Relaxed structures: F-43m AlAs(100) on I-42m Cu2CdGeSe4(001)

2 cells of AlAs(100) on 1 of Cu2CdGeSe4(001), with [001] along [100]; the film is strained by +1.5% and +1.5% in the plane and −1.5% along its normal. The learned potential PET-MAD placed the film on the substrate, for up to three pairs of terminations. DFT then relaxed up to 6 Å on each side of the interface, with the rest of the substrate held and the rest of the film rigid, and the same atoms of each slab alone.

The strained slab of F-43m AlAs(100) alone (14 Al and 14 As atoms), relaxed in r2SCAN+rVV10:
28
Lattice="5.754 0 0 0 5.754 0 0 0 30.24" pbc="T T F"
As 4.484 1.617 6.647
As 1.245 4.132 6.648
Al 2.864 5.753 6.787
Al 2.867 2.876 8.117
Al 5.743 5.753 8.117
As 1.437 1.429 9.542
As 4.299 4.321 9.543
Al 5.744 2.874 10.929
Al 2.867 5.751 10.943
As 4.307 1.434 12.328
As 1.43 4.311 12.328
Al 2.868 2.872 13.723
Al 5.745 5.749 13.723
As 1.43 1.434 15.118
As 4.307 4.311 15.118
Al 5.745 2.872 16.513
Al 2.868 5.749 16.513
As 4.307 1.434 17.908
As 1.43 4.311 17.908
Al 2.868 2.872 19.303
Al 5.745 5.749 19.303
As 1.419 1.419 20.691
As 4.319 4.323 20.695
Al 5.745 2.867 22.123
Al 2.865 5.748 22.126
Al 5.732 5.735 23.33
As 4.125 1.611 23.57
As 1.607 4.128 23.568

The interface (14 Al, 14 As, 4 Cd, 8 Cu, 4 Ge and 16 Se atoms), relaxed in r2SCAN+rVV10:
60
Lattice="5.754 0 0 0 5.754 0 0 0 56" pbc="T T F"
Cu 2.879 0.012 7.048
Se 4.601 1.435 7.103
Se 1.166 4.33 7.101
Cd 2.874 2.876 8.556
Ge 5.753 5.752 8.629
Se 1.338 1.329 10.117
Se 4.413 4.424 10.117
Cu 2.877 0 11.366
Cu 0 2.877 11.366
Se 4.204 1.55 12.63
Se 1.55 4.204 12.63
Cd 0 0 14.126
Ge 2.877 2.877 14.126
Se 1.55 1.55 15.622
Se 4.204 4.204 15.622
Cu 2.877 0 16.885
Cu 0 2.877 16.885
Se 4.427 1.327 18.149
Se 1.327 4.427 18.149
Ge 0 0 19.645
Cd 2.877 2.877 19.645
Se 1.327 1.327 21.14
Se 4.427 4.427 21.14
Cu 0.005 2.88 22.405
Cu 2.877 5.752 22.416
Se 4.214 1.551 23.647
Se 1.524 4.224 23.663
Ge 2.873 2.889 25.138
Cd 0.006 0.023 25.235
Se 4.072 4.291 26.641
Se 1.656 1.536 26.675
Cu 5.453 2.56 27.397
As 4.51 1.006 28.898
Al 0.147 0.289 30.642
Al 3.791 2.378 30.654
As 1.942 1.365 31.918
As 4.848 4.207 31.902
Al 0.507 2.781 33.342
Al 3.365 5.629 33.298
As 4.807 1.322 34.705
As 1.943 4.215 34.725
Al 3.375 2.768 36.109
Al 0.498 5.645 36.109
As 1.936 1.33 37.505
As 4.813 4.207 37.505
Al 0.498 2.768 38.9
Al 3.375 5.645 38.9
As 4.813 1.33 40.295
As 1.936 4.207 40.295
Al 3.375 2.768 41.69
Al 0.498 5.645 41.69
As 1.936 1.33 43.085
As 4.813 4.207 43.085
Al 0.481 2.786 44.476
Al 3.392 5.628 44.469
As 4.811 1.325 45.879
As 1.939 4.209 45.88
Al 0.885 0.276 47.166
Al 2.994 2.383 47.163
As 1.899 1.371 48.948

The strained slab of F-43m AlAs(100) alone (14 Al and 14 As atoms), relaxed in r2SCAN+rVV10:
28
Lattice="5.754 0 0 0 5.754 0 0 0 33.6" pbc="T T F"
As 4.795 1.331 6.75
Al 0.087 0.284 8.514
Al 3.749 2.376 8.515
As 1.919 1.329 9.806
As 4.796 4.207 9.806
Al 0.498 2.785 11.221
Al 3.34 5.627 11.221
As 4.798 1.327 12.604
As 1.921 4.204 12.629
Al 3.359 2.765 14.008
Al 0.482 5.642 14.008
As 1.921 1.326 15.403
As 4.798 4.203 15.403
Al 0.482 2.765 16.798
Al 3.359 5.642 16.798
As 4.798 1.326 18.193
As 1.921 4.203 18.193
Al 3.359 2.765 19.588
Al 0.482 5.642 19.588
As 1.921 1.326 20.983
As 4.798 4.203 20.983
Al 0.466 2.783 22.375
Al 3.377 5.624 22.367
As 4.795 1.321 23.777
As 1.924 4.206 23.778
Al 0.87 0.272 25.064
Al 2.978 2.38 25.061
As 1.884 1.367 26.846
